Relaxed point defects in BaEr2Se4 (Pnma)

Each is one defect in a periodic cell, named by the atoms that it adds and removes. Nearby atoms may have rearranged, and its site needn't be the most stable one. Unless it was free, the lattice is the bulk crystal's, which may come from another functional.

Se in place of one Ba atom (Ba11Er24Se49, charge -2), relaxed in r2SCAN+rVV10:
84
Lattice="0 -12.4073 0 -12.664 0 0 0 0 -14.9639" pbc="T T T"
Se -4.838 -11.344 -14.57
Se -4.785 -7.204 -14.584
Se -4.829 -3.107 -14.558
Se -1.09 -11.349 -13.905
Se -1.084 -3.118 -13.85
Se -1.094 -7.209 -13.833
Er -7.391 -11.339 -13.463
Er -7.369 -7.213 -13.498
Er -7.388 -3.101 -13.469
Er -11.892 -9.3 -13.389
Er -11.904 -1.007 -13.399
Er -11.88 -5.162 -13.335
Se -10.097 -11.362 -12.583
Se -10.075 -7.229 -12.58
Se -10.094 -3.084 -12.579
Ba -3.292 -9.299 -12.544
Ba -3.305 -5.156 -12.505
Ba -3.301 -1.015 -12.534
Se -6.671 -9.275 -11.731
Se -6.671 -5.16 -11.727
Se -6.68 -1.019 -11.732
Se -0.326 -9.311 -10.774
Se -0.333 -1.018 -10.777
Se -0.325 -5.161 -10.744
Ba -9.631 -9.298 -9.984
Ba -9.631 -5.151 -9.984
Ba -9.641 -1.023 -9.975
Se -3.748 -11.364 -9.949
Se -3.735 -7.231 -9.923
Se -3.734 -3.093 -9.911
Er -5.533 -9.306 -9.103
Er -5.529 -5.164 -9.113
Er -5.537 -1.018 -9.103
Er -1.053 -11.365 -8.952
Er -1.018 -7.262 -8.98
Er -1.008 -3.072 -8.972
Se -7.423 -7.22 -8.675
Se -7.423 -3.105 -8.678
Se -7.428 -11.364 -8.642
Se -11.085 -11.365 -7.921
Se -11.06 -7.208 -7.919
Se -11.073 -3.089 -7.886
Se -1.564 -9.303 -7.155
Se -1.575 -1.023 -7.156
Se -1.588 -5.183 -7.126
Se -5.221 -9.306 -6.378
Se -5.222 -5.18 -6.356
Se -5.235 -1.043 -6.382
Er -11.644 -9.284 -6.059
Er -11.646 -5.171 -6.043
Er -11.683 -0.979 -6.014
Er -7.01 -11.374 -5.859
Er -7.09 -7.264 -5.914
Er -7.102 -3.074 -5.917
Se -8.904 -9.289 -5.174
Se -8.922 -1.029 -5.156
Se -8.922 -5.169 -5.14
Ba -3.032 -3.047 -5.071
Ba -3.019 -7.428 -4.989
Se -12.099 -11.276 -4.27
Se -12.333 -7.226 -4.266
Se -12.307 -3.116 -4.279
Se -2.445 -0.271 -3.646
Se -6.027 -7.217 -3.258
Se -6.015 -3.08 -3.259
Se -6.123 -11.338 -3.202
Ba -9.369 -11.346 -2.521
Ba -9.364 -7.251 -2.543
Ba -9.359 -3.086 -2.548
Se -2.59 -5.162 -2.435
Se -2.637 -9.206 -2.223
Er -0.872 -11.369 -1.821
Er -0.692 -3.189 -1.674
Er -0.791 -7.252 -1.638
Er -5.347 -9.293 -1.504
Er -5.312 -5.153 -1.509
Se -2.737 -1.289 -1.509
Er -5.495 -0.984 -1.491
Se -11.586 -9.303 -1.185
Se -11.597 -1.032 -1.212
Se -11.517 -5.196 -1.136
Se -7.953 -9.271 -0.369
Se -7.923 -5.153 -0.413
Se -8.009 -1.031 -0.343

Se in place of one Ba atom (Ba11Er24Se49, charge -4), relaxed in r2SCAN+rVV10:
84
Lattice="0 -12.4073 0 -12.664 0 0 0 0 -14.9639" pbc="T T T"
Se -4.782 -11.427 -14.629
Se -4.82 -7.189 -14.579
Se -4.775 -3.102 -14.622
Se -1.075 -11.384 -13.933
Se -1.037 -3.136 -13.789
Se -0.965 -7.133 -13.695
Er -7.356 -11.377 -13.558
Er -7.346 -7.252 -13.534
Er -7.325 -3.104 -13.518
Er -11.873 -9.317 -13.386
Er -11.872 -1.009 -13.41
Er -11.801 -5.135 -13.284
Ba -3.257 -9.287 -12.697
Se -10.061 -11.371 -12.587
Se -10.034 -7.253 -12.558
Ba -3.263 -1.037 -12.592
Ba -3.3 -5.161 -12.546
Se -10.024 -3.064 -12.545
Se -6.651 -9.322 -11.774
Se -6.642 -1.03 -11.756
Se -6.664 -5.173 -11.736
Se -0.312 -9.317 -10.761
Se -0.31 -1.036 -10.762
Se -0.283 -5.157 -10.693
Se -3.731 -11.374 -10.002
Ba -9.622 -9.313 -9.98
Se -3.723 -7.247 -9.972
Ba -9.615 -5.173 -9.967
Ba -9.623 -1.034 -9.972
Se -3.722 -3.106 -9.94
Er -5.521 -9.32 -9.159
Er -5.508 -5.183 -9.123
Er -5.52 -1.026 -9.128
Er -1.054 -11.38 -8.963
Er -1.03 -7.251 -8.949
Er -1.017 -3.098 -8.941
Se -7.422 -11.382 -8.673
Se -7.415 -7.233 -8.695
Se -7.409 -3.121 -8.704
Se -11.087 -11.381 -7.918
Se -11.074 -7.236 -7.894
Se -11.071 -3.121 -7.883
Se -1.573 -9.316 -7.173
Se -1.597 -1.035 -7.158
Se -1.607 -5.193 -7.076
Se -5.255 -9.32 -6.445
Se -5.177 -5.195 -6.364
Se -5.237 -1.059 -6.4
Er -11.675 -9.332 -6.036
Er -11.669 -5.189 -6.017
Er -11.696 -1.019 -6.034
Er -7.049 -7.272 -5.92
Er -7.078 -3.111 -5.937
Er -7.032 -11.393 -5.85
Se -8.94 -9.296 -5.207
Se -8.962 -1.079 -5.243
Se -8.918 -5.192 -5.143
Ba -3.01 -2.94 -4.944
Ba -2.968 -7.795 -4.692
Se -12.326 -11.373 -4.294
Se -12.311 -3.113 -4.26
Se -12.299 -7.264 -4.228
Se -3.431 -10.891 -3.645
Se -5.984 -7.276 -3.277
Se -6.01 -3.136 -3.294
Se -6.6 -11.503 -3.168
Ba -9.323 -3.047 -2.556
Ba -9.602 -11.378 -2.491
Ba -9.304 -7.29 -2.532
Se -2.532 -5.187 -2.424
Se -2.589 -1.346 -2.055
Er -1.251 -11.251 -1.955
Er -5.164 -9.538 -1.763
Er -0.691 -3.156 -1.6
Er -5.297 -0.973 -1.642
Er -0.607 -7.099 -1.524
Er -5.255 -5.196 -1.511
Se -2.542 -8.83 -1.395
Se -11.592 -9.292 -1.172
Se -11.623 -1.031 -1.189
Se -11.377 -5.114 -1.07
Se -7.859 -9.317 -0.432
Se -7.882 -5.166 -0.444
Se -7.927 -1.068 -0.389

Se in place of one Ba atom (Ba11Er24Se49, charge -1, atomic moments summing to 0.7 μB), relaxed in r2SCAN+rVV10:
84
Lattice="0 -12.4073 0 -12.664 0 0 0 0 -14.9639" pbc="T T T"
Se -4.813 -11.37 -14.582
Se -4.779 -7.207 -14.587
Se -4.77 -3.068 -14.613
Se -1.094 -11.361 -13.868
Se -1.086 -3.108 -13.857
Se -1.082 -7.213 -13.821
Er -7.354 -7.215 -13.494
Er -7.36 -3.107 -13.469
Er -7.374 -11.341 -13.448
Er -11.883 -9.299 -13.359
Er -11.878 -1.017 -13.395
Er -11.87 -5.172 -13.312
Se -10.083 -11.363 -12.578
Se -10.063 -7.235 -12.582
Se -10.071 -3.093 -12.583
Ba -3.297 -9.297 -12.534
Ba -3.302 -5.159 -12.505
Ba -3.295 -1.02 -12.51
Se -6.661 -9.276 -11.725
Se -6.649 -5.158 -11.729
Se -6.663 -1.028 -11.729
Se -0.322 -9.308 -10.761
Se -0.319 -1.03 -10.78
Se -0.32 -5.177 -10.739
Ba -9.627 -9.298 -9.974
Ba -9.621 -5.167 -9.981
Ba -9.631 -1.032 -9.98
Se -3.745 -11.365 -9.941
Se -3.733 -7.234 -9.915
Se -3.731 -3.099 -9.91
Er -5.528 -9.307 -9.092
Er -5.518 -5.167 -9.099
Er -5.529 -1.022 -9.096
Er -1.05 -11.378 -8.967
Er -1.032 -7.265 -8.964
Er -1.016 -3.088 -8.983
Se -7.423 -7.22 -8.671
Se -7.42 -3.11 -8.677
Se -7.426 -11.369 -8.648
Se -11.084 -11.368 -7.908
Se -11.072 -7.219 -7.896
Se -11.067 -3.123 -7.893
Se -1.574 -1.041 -7.19
Se -1.594 -9.325 -7.147
Se -1.606 -5.177 -7.112
Se -5.245 -9.303 -6.361
Se -5.237 -1.042 -6.368
Se -5.235 -5.18 -6.336
Er -11.688 -9.28 -6.077
Er -11.67 -1.042 -6.083
Er -11.673 -5.178 -6.026
Er -7.027 -11.378 -5.871
Er -7.116 -7.264 -5.908
Er -7.111 -3.079 -5.916
Se -8.953 -9.329 -5.144
Se -8.943 -5.166 -5.131
Se -8.94 -1.023 -5.145
Ba -3.033 -7.412 -4.989
Ba -3.033 -3 -5.032
Se -12.234 -11.37 -4.264
Se -12.338 -7.246 -4.254
Se -12.357 -3.085 -4.27
Se -2.406 -12.37 -3.862
Se -6.029 -7.229 -3.26
Se -6.029 -3.078 -3.258
Se -6.073 -11.363 -3.216
Ba -9.364 -11.367 -2.501
Ba -9.344 -7.254 -2.537
Ba -9.359 -3.086 -2.54
Se -2.584 -5.166 -2.421
Se -2.64 -9.169 -2.187
Se -2.707 -1.22 -1.869
Er -0.868 -11.272 -1.716
Er -0.782 -7.236 -1.624
Er -0.658 -3.246 -1.639
Er -5.357 -9.297 -1.493
Er -5.314 -5.16 -1.517
Er -5.546 -0.993 -1.463
Se -11.568 -9.303 -1.17
Se -11.624 -1.021 -1.213
Se -11.485 -5.213 -1.121
Se -7.948 -9.285 -0.365
Se -7.909 -5.15 -0.406
Se -8.039 -1.033 -0.324

Se in place of one Ba atom (Ba11Er24Se49, charge -3, atomic moments summing to 0.7 μB), relaxed in r2SCAN+rVV10:
84
Lattice="0 -12.4073 0 -12.664 0 0 0 0 -14.9639" pbc="T T T"
Se -4.782 -11.438 -14.631
Se -4.817 -7.233 -14.585
Se -4.778 -3.142 -14.592
Se -1.079 -11.389 -13.93
Se -1.002 -7.165 -13.767
Se -1.064 -3.125 -13.816
Er -7.352 -11.389 -13.532
Er -7.354 -7.267 -13.528
Er -7.346 -3.13 -13.492
Er -11.878 -9.323 -13.404
Er -11.875 -1.016 -13.408
Er -11.833 -5.146 -13.3
Se -10.065 -11.377 -12.598
Ba -3.271 -9.316 -12.639
Se -10.054 -7.258 -12.581
Se -10.045 -3.083 -12.553
Ba -3.271 -1.045 -12.565
Ba -3.297 -5.19 -12.53
Se -6.653 -9.332 -11.764
Se -6.664 -5.198 -11.734
Se -6.647 -1.047 -11.747
Se -0.317 -9.324 -10.775
Se -0.315 -1.034 -10.769
Se -0.302 -5.174 -10.714
Se -3.736 -11.387 -9.98
Ba -9.627 -9.324 -9.986
Ba -9.62 -5.188 -9.972
Ba -9.626 -1.043 -9.975
Se -3.724 -7.264 -9.949
Se -3.727 -3.12 -9.933
Er -5.526 -9.334 -9.132
Er -5.513 -5.197 -9.121
Er -5.523 -1.04 -9.115
Er -1.052 -11.38 -8.957
Er -1.018 -7.274 -8.956
Er -1.015 -3.093 -8.958
Se -7.424 -11.394 -8.664
Se -7.417 -7.248 -8.683
Se -7.41 -3.135 -8.691
Se -11.086 -11.386 -7.913
Se -11.067 -7.248 -7.891
Se -11.072 -3.128 -7.889
Se -1.577 -9.321 -7.16
Se -1.59 -1.04 -7.158
Se -1.599 -5.191 -7.096
Se -5.254 -9.33 -6.411
Se -5.197 -5.203 -6.359
Se -5.232 -1.063 -6.385
Er -11.681 -9.346 -6.034
Er -11.662 -5.187 -6.028
Er -11.69 -1.029 -6.035
Er -7.037 -11.403 -5.86
Er -7.077 -7.287 -5.917
Er -7.088 -3.112 -5.924
Se -8.934 -9.318 -5.175
Se -8.951 -1.078 -5.218
Se -8.924 -5.195 -5.141
Ba -3.022 -2.957 -4.977
Ba -3 -7.508 -4.87
Se -12.269 -11.392 -4.278
Se -12.328 -3.117 -4.264
Se -12.316 -7.263 -4.244
Se -3.218 -10.464 -3.586
Se -5.991 -7.274 -3.274
Se -6.029 -3.166 -3.274
Se -6.38 -11.551 -3.196
Ba -9.349 -3.059 -2.554
Ba -9.484 -11.387 -2.509
Ba -9.306 -7.279 -2.529
Se -2.548 -5.161 -2.409
Se -2.649 -1.231 -2.19
Er -1.096 -11.285 -1.894
Er -5.206 -9.479 -1.699
Er -0.595 -7.081 -1.585
Er -0.753 -3.086 -1.622
Er -5.277 -5.217 -1.504
Er -5.368 -1.082 -1.53
Se -2.539 -8.878 -1.433
Se -11.572 -9.297 -1.196
Se -11.633 -0.993 -1.2
Se -11.427 -5.085 -1.094
Se -7.862 -9.334 -0.432
Se -7.896 -5.179 -0.427
Se -7.967 -1.086 -0.361

Se in place of one Er atom (Ba12Er23Se49, charge +1), loosely relaxed in r2SCAN+rVV10:
84
Lattice="0 -12.4073 0 -12.664 0 0 0 0 -14.9639" pbc="T T T"
Se -4.747 -7.245 -14.596
Se -4.751 -3.116 -14.596
Se -4.867 -11.38 -14.463
Se -1.087 -11.383 -13.823
Se -1.061 -7.247 -13.814
Se -1.059 -3.104 -13.816
Er -7.346 -7.232 -13.501
Er -7.345 -3.12 -13.494
Se -7.227 -11.383 -13.421
Er -11.826 -9.311 -13.352
Er -11.846 -5.176 -13.345
Er -11.82 -1.041 -13.35
Se -9.99 -11.379 -12.585
Se -10.041 -7.243 -12.567
Se -10.04 -3.114 -12.565
Ba -3.239 -9.296 -12.482
Ba -3.271 -5.179 -12.508
Ba -3.241 -1.063 -12.484
Se -6.666 -9.416 -11.783
Se -6.663 -0.936 -11.785
Se -6.629 -5.176 -11.729
Se -0.29 -9.319 -10.736
Se -0.307 -5.178 -10.732
Se -0.29 -1.032 -10.735
Ba -9.622 -5.177 -9.952
Se -3.71 -11.379 -9.893
Ba -9.636 -9.325 -9.947
Se -3.731 -7.264 -9.896
Se -3.731 -3.092 -9.899
Ba -9.637 -1.03 -9.947
Er -5.502 -9.345 -9.064
Er -5.509 -5.175 -9.116
Er -5.499 -1.005 -9.068
Er -0.99 -11.379 -8.967
Er -0.999 -7.248 -8.978
Er -0.998 -3.107 -8.979
Se -7.391 -7.273 -8.691
Se -7.39 -3.077 -8.688
Se -7.408 -11.382 -8.622
Se -11.078 -3.112 -7.851
Se -11.076 -11.381 -7.843
Se -11.078 -7.244 -7.85
Se -1.598 -9.312 -7.116
Se -1.606 -5.177 -7.125
Se -1.595 -1.042 -7.117
Se -5.254 -9.314 -6.316
Se -5.274 -5.178 -6.341
Se -5.256 -1.043 -6.32
Er -11.673 -9.312 -5.991
Er -11.683 -5.177 -5.995
Er -11.671 -1.044 -5.992
Er -7.163 -7.248 -5.893
Er -7.163 -3.11 -5.893
Er -7.147 -11.38 -5.845
Se -8.951 -9.313 -5.087
Se -8.958 -5.18 -5.1
Se -8.949 -1.041 -5.09
Ba -3.038 -11.382 -4.999
Ba -3.051 -7.244 -5.011
Ba -3.048 -3.11 -5.01
Se -12.362 -11.383 -4.236
Se -12.375 -7.247 -4.234
Se -12.374 -3.107 -4.235
Se -6.061 -7.253 -3.25
Se -6.022 -11.384 -3.231
Se -6.061 -3.105 -3.245
Ba -9.373 -11.381 -2.457
Ba -9.4 -7.253 -2.482
Ba -9.393 -3.1 -2.486
Se -2.622 -5.179 -2.397
Se -2.634 -9.332 -2.345
Se -2.634 -1.024 -2.342
Er -0.786 -11.384 -1.628
Er -0.812 -7.246 -1.616
Er -0.811 -3.114 -1.618
Er -5.349 -9.282 -1.506
Er -5.328 -5.18 -1.494
Er -5.348 -1.072 -1.502
Se -11.576 -9.31 -1.156
Se -11.585 -5.179 -1.155
Se -11.575 -1.047 -1.154
Se -7.931 -5.174 -0.382
Se -7.891 -9.39 -0.288
Se -7.893 -0.963 -0.287

Se in place of one Er atom (Ba12Er23Se49, charge -1), relaxed in r2SCAN+rVV10:
84
Lattice="0 -12.4073 0 -12.664 0 0 0 0 -14.9639" pbc="T T T"
Se -4.736 -7.255 -14.559
Se -4.737 -3.094 -14.558
Se -4.731 -11.378 -14.514
Se -1.07 -11.377 -13.85
Se -1.065 -7.244 -13.836
Se -1.063 -3.102 -13.835
Er -7.322 -11.376 -13.435
Er -11.852 -9.314 -13.37
Er -7.314 -7.259 -13.444
Er -11.849 -5.173 -13.354
Er -7.312 -3.089 -13.444
Er -11.852 -1.03 -13.367
Se -10.056 -11.377 -12.562
Se -10.05 -7.245 -12.574
Se -10.051 -3.105 -12.576
Ba -3.283 -9.311 -12.481
Ba -3.275 -5.176 -12.506
Ba -3.284 -1.041 -12.481
Se -6.645 -9.316 -11.659
Se -6.64 -5.174 -11.701
Se -6.646 -1.028 -11.66
Se -0.322 -9.301 -10.758
Se -0.323 -1.046 -10.756
Se -0.304 -5.176 -10.745
Ba -9.628 -9.31 -9.957
Ba -9.615 -5.174 -9.96
Ba -9.627 -1.044 -9.958
Se -3.76 -11.378 -9.885
Se -3.715 -7.22 -9.897
Se -3.716 -3.133 -9.899
Er -5.535 -5.177 -9.097
Er -1.062 -11.376 -9.015
Er -5.477 -9.261 -9.007
Er -1.008 -7.24 -8.979
Er -1.009 -3.111 -8.981
Er -5.473 -1.091 -9.01
Se -7.397 -11.385 -8.644
Se -7.425 -7.233 -8.619
Se -7.42 -3.117 -8.615
Se -11.173 -11.379 -7.93
Se -11.083 -7.243 -7.875
Se -11.085 -3.107 -7.877
Se -1.616 -9.31 -7.142
Se -1.557 -5.175 -7.113
Se -1.619 -1.039 -7.147
Se -5.211 -9.203 -6.322
Se -5.204 -5.175 -6.335
Se -5.209 -1.15 -6.324
Se -8.189 -11.377 -6.217
Er -11.72 -9.316 -6.032
Er -11.62 -5.174 -5.996
Er -11.728 -1.033 -6.037
Er -7.042 -7.241 -5.851
Er -7.039 -3.108 -5.85
Se -9.005 -9.187 -5.093
Se -8.918 -5.171 -5.073
Se -9.003 -1.147 -5.12
Ba -3.242 -11.378 -5.039
Ba -3.026 -7.242 -5.006
Ba -3.023 -3.108 -5.004
Se -12.358 -11.38 -4.272
Se -12.331 -7.243 -4.246
Se -12.328 -3.103 -4.246
Se -5.999 -11.379 -3.18
Se -6.008 -7.232 -3.198
Se -6.009 -3.117 -3.197
Ba -9.255 -11.374 -2.54
Se -2.59 -9.31 -2.386
Ba -9.333 -7.221 -2.431
Se -2.586 -5.176 -2.361
Ba -9.333 -3.119 -2.433
Se -2.589 -1.039 -2.386
Er -0.78 -11.379 -1.665
Er -0.778 -7.257 -1.636
Er -0.781 -3.095 -1.635
Er -5.318 -9.366 -1.487
Er -5.305 -5.174 -1.453
Er -5.315 -0.982 -1.488
Se -11.541 -9.324 -1.175
Se -11.56 -5.173 -1.157
Se -11.543 -1.028 -1.172
Se -7.909 -9.314 -0.336
Se -7.899 -5.173 -0.329
Se -7.906 -1.033 -0.337

Se in place of one Er atom (Ba12Er23Se49, charge -3), loosely relaxed in r2SCAN+rVV10:
84
Lattice="0 -12.4073 0 -12.664 0 0 0 0 -14.9639" pbc="T T T"
Se -4.72 -7.259 -14.574
Se -4.718 -3.097 -14.572
Se -4.728 -11.372 -14.531
Se -1.074 -11.365 -13.87
Se -1.083 -7.239 -13.82
Se -1.07 -3.086 -13.839
Er -7.32 -11.382 -13.456
Er -11.863 -9.307 -13.361
Er -7.291 -7.277 -13.436
Er -7.282 -3.101 -13.444
Er -11.854 -1.016 -13.359
Er -11.875 -5.16 -13.328
Se -10.054 -11.361 -12.565
Se -10.049 -7.23 -12.592
Se -10.042 -3.097 -12.599
Ba -3.292 -9.309 -12.466
Ba -3.285 -5.173 -12.483
Ba -3.279 -1.03 -12.483
Se -6.617 -9.32 -11.686
Se -6.611 -5.185 -11.698
Se -6.606 -1.05 -11.724
Se -0.333 -9.272 -10.765
Se -0.309 -1.006 -10.751
Se -0.307 -5.145 -10.736
Ba -9.593 -9.269 -9.96
Ba -9.587 -5.16 -9.967
Se -3.745 -11.367 -9.877
Se -3.718 -7.241 -9.885
Se -3.696 -3.103 -9.909
Ba -9.579 -1.007 -9.901
Er -1.051 -11.34 -8.973
Er -5.523 -9.303 -8.978
Er -1.006 -7.221 -8.962
Er -5.485 -5.171 -9.028
Er -0.997 -3.056 -8.956
Er -5.522 -1.04 -9.044
Se -7.414 -11.383 -8.742
Se -7.379 -3.154 -8.689
Se -7.407 -7.216 -8.626
Se -11.168 -11.213 -7.978
Se -11.084 -7.179 -7.88
Se -11.051 -3.104 -7.888
Se -1.592 -9.261 -7.116
Se -1.568 -5.145 -7.13
Se -1.458 -1 -7.103
Se -8.402 -0.202 -6.557
Se -5.029 -1.183 -6.405
Se -5.243 -9.205 -6.313
Se -5.312 -5.111 -6.286
Er -11.424 -0.921 -6.101
Er -11.616 -9.234 -5.979
Er -11.609 -5.111 -5.957
Er -7.192 -2.828 -5.889
Er -7.155 -7.267 -5.833
Ba -3.203 -11.361 -5.078
Se -8.922 -5.117 -5.068
Se -9.036 -9.133 -5.045
Ba -3.094 -7.205 -5.039
Ba -3.019 -3.118 -5.015
Se -9.218 -1.416 -4.539
Se -12.329 -11.354 -4.295
Se -12.404 -3.062 -4.265
Se -12.419 -7.172 -4.241
Se -5.978 -11.384 -3.216
Se -6.017 -7.229 -3.194
Se -6.023 -3.104 -3.212
Ba -9.229 -11.303 -2.643
Ba -9.373 -7.227 -2.499
Se -2.593 -9.317 -2.405
Se -2.591 -1.018 -2.384
Se -2.601 -5.167 -2.34
Ba -9.357 -3.242 -2.211
Er -0.745 -11.378 -1.703
Er -0.77 -3.074 -1.676
Er -0.815 -7.265 -1.637
Er -5.321 -9.366 -1.508
Er -5.307 -5.16 -1.481
Er -5.327 -0.991 -1.513
Se -11.554 -9.304 -1.164
Se -11.533 -1.015 -1.161
Se -11.609 -5.205 -1.123
Se -7.902 -9.308 -0.344
Se -7.86 -5.224 -0.293
Se -7.902 -1.027 -0.337

Se in place of one Er atom (Ba12Er23Se49, charge -2, atomic moments summing to 0.7 μB), loosely relaxed in r2SCAN+rVV10:
84
Lattice="0 -12.4073 0 -12.664 0 0 0 0 -14.9639" pbc="T T T"
Se -4.726 -11.37 -14.551
Se -4.728 -7.246 -14.594
Se -4.726 -3.091 -14.603
Se -1.057 -11.367 -13.817
Se -1.062 -7.239 -13.793
Se -1.054 -3.087 -13.791
Er -7.312 -11.37 -13.461
Er -7.294 -7.261 -13.454
Er -7.294 -3.105 -13.474
Er -11.834 -9.306 -13.35
Er -11.844 -5.164 -13.32
Er -11.822 -1.017 -13.337
Se -10.034 -7.235 -12.559
Se -10.03 -3.099 -12.561
Se -10.033 -11.363 -12.534
Ba -3.278 -9.306 -12.493
Ba -3.284 -5.168 -12.518
Ba -3.269 -1.029 -12.504
Se -6.596 -9.307 -11.693
Se -6.606 -5.179 -11.717
Se -6.584 -1.059 -11.749
Se -0.28 -9.296 -10.723
Se -0.286 -5.157 -10.718
Se -0.276 -1.015 -10.716
Se -3.682 -11.367 -9.886
Ba -9.602 -9.284 -9.923
Se -3.674 -7.212 -9.915
Ba -9.593 -5.167 -9.944
Se -3.687 -3.117 -9.914
Ba -9.568 -1.027 -9.89
Er -5.488 -5.186 -9.064
Er -5.479 -1.056 -9.117
Er -5.431 -9.242 -9.009
Er -0.992 -3.086 -8.963
Er -0.995 -11.35 -8.95
Se -7.305 -11.333 -8.894
Er -0.982 -7.231 -8.947
Se -7.369 -3.158 -8.717
Se -7.397 -7.227 -8.642
Se -11.071 -11.356 -7.82
Se -11.07 -7.206 -7.847
Se -11.067 -3.079 -7.829
Se -1.569 -9.284 -7.109
Se -1.585 -5.15 -7.114
Se -1.622 -1.026 -7.113
Se -7.987 -12.401 -6.688
Se -5.179 -1.091 -6.388
Se -5.235 -9.214 -6.334
Se -5.315 -5.116 -6.306
Er -11.636 -5.154 -5.964
Er -11.719 -1.031 -5.954
Er -11.614 -9.263 -5.936
Er -7.232 -2.958 -5.925
Er -7.158 -7.3 -5.845
Se -8.941 -5.136 -5.086
Ba -3.21 -11.329 -5.029
Se -9.03 -9.159 -5.032
Ba -3.092 -7.214 -5.025
Ba -3.088 -3.112 -4.988
Se -9.191 -1.274 -4.758
Se -12.409 -11.349 -4.244
Se -12.422 -7.189 -4.221
Se -12.439 -3.12 -4.223
Se -6 -11.37 -3.228
Se -6.029 -7.224 -3.218
Se -6.055 -3.092 -3.247
Ba -9.257 -11.32 -2.622
Ba -9.383 -7.224 -2.489
Se -2.61 -9.299 -2.381
Se -2.612 -1.022 -2.381
Se -2.619 -5.161 -2.348
Ba -9.381 -3.175 -2.338
Er -0.789 -11.37 -1.641
Er -0.821 -7.25 -1.612
Er -0.815 -3.077 -1.606
Er -5.343 -9.356 -1.514
Er -5.336 -5.156 -1.496
Er -5.353 -0.98 -1.525
Se -11.567 -9.304 -1.156
Se -11.609 -5.179 -1.12
Se -11.563 -1.016 -1.149
Se -7.919 -9.305 -0.346
Se -7.897 -5.196 -0.329
Se -7.923 -1.021 -0.347

Ba in place of one Se atom (Ba13Er24Se47, charge +2, atomic moments summing to 0.9 μB), relaxed in r2SCAN+rVV10:
84
Lattice="0 -12.4073 0 -12.664 0 0 0 0 -14.9639" pbc="T T T"
Se -4.314 -11.377 -14.708
Se -4.784 -7.259 -14.57
Se -4.781 -3.083 -14.568
Ba -10.029 -11.389 -14.084
Se -1.285 -7.06 -13.864
Se -1.291 -3.283 -13.867
Se -0.87 -11.375 -13.677
Er -6.653 -11.371 -13.524
Er -7.345 -7.232 -13.457
Er -7.344 -3.107 -13.457
Er -11.877 -5.169 -13.321
Er -12.22 -8.918 -13.219
Er -12.229 -1.426 -13.223
Se -10.086 -7.279 -12.588
Se -10.088 -3.047 -12.59
Ba -3.287 -9.267 -12.378
Ba -3.439 -5.175 -12.387
Ba -3.288 -1.079 -12.378
Se -6.667 -9.325 -11.707
Se -6.718 -5.169 -11.691
Se -6.667 -1.009 -11.709
Se -0.343 -5.168 -10.713
Se -0.359 -9.301 -10.639
Se -0.356 -1.034 -10.641
Ba -9.663 -9.288 -9.893
Ba -9.664 -5.166 -9.941
Ba -9.664 -1.04 -9.893
Se -3.753 -11.375 -9.848
Se -3.753 -7.236 -9.804
Se -3.754 -3.105 -9.809
Er -5.548 -9.304 -9.051
Er -5.573 -5.169 -9.059
Er -5.551 -1.038 -9.053
Er -1.065 -11.373 -8.877
Er -1.033 -7.204 -8.906
Er -1.032 -3.132 -8.909
Se -7.434 -11.372 -8.629
Se -7.441 -7.243 -8.62
Se -7.443 -3.096 -8.62
Se -11.12 -11.372 -7.828
Se -11.103 -7.232 -7.819
Se -11.103 -3.103 -7.821
Se -1.606 -9.293 -7.062
Se -1.606 -1.044 -7.062
Se -1.584 -5.167 -7.048
Se -5.261 -9.296 -6.307
Se -5.274 -5.169 -6.313
Se -5.26 -1.042 -6.309
Er -11.68 -9.307 -5.969
Er -11.637 -5.167 -5.961
Er -11.679 -1.03 -5.97
Er -7.113 -11.373 -5.885
Er -7.157 -7.227 -5.858
Er -7.156 -3.11 -5.858
Se -8.945 -9.297 -5.125
Se -8.945 -1.04 -5.124
Ba -3.043 -11.373 -4.988
Ba -3.063 -7.228 -4.994
Se -8.941 -5.168 -5.034
Ba -3.062 -3.11 -4.995
Se -12.341 -11.372 -4.165
Se -12.327 -7.244 -4.203
Se -12.327 -3.093 -4.203
Se -5.993 -11.376 -3.237
Se -6.038 -7.236 -3.222
Se -6.038 -3.11 -3.22
Ba -9.345 -11.37 -2.703
Se -2.553 -9.295 -2.397
Ba -9.361 -7.254 -2.442
Se -2.621 -5.173 -2.376
Ba -9.359 -3.08 -2.443
Se -2.551 -1.047 -2.403
Er -0.789 -7.196 -1.665
Er -0.791 -3.154 -1.667
Er -0.814 -11.376 -1.553
Er -5.233 -9.268 -1.554
Er -5.229 -1.076 -1.554
Er -5.335 -5.172 -1.452
Se -11.562 -5.17 -1.116
Se -11.564 -9.289 -1.002
Se -11.568 -1.056 -1.006
Se -7.812 -9.436 -0.318
Se -7.929 -5.169 -0.344
Se -7.804 -0.909 -0.323
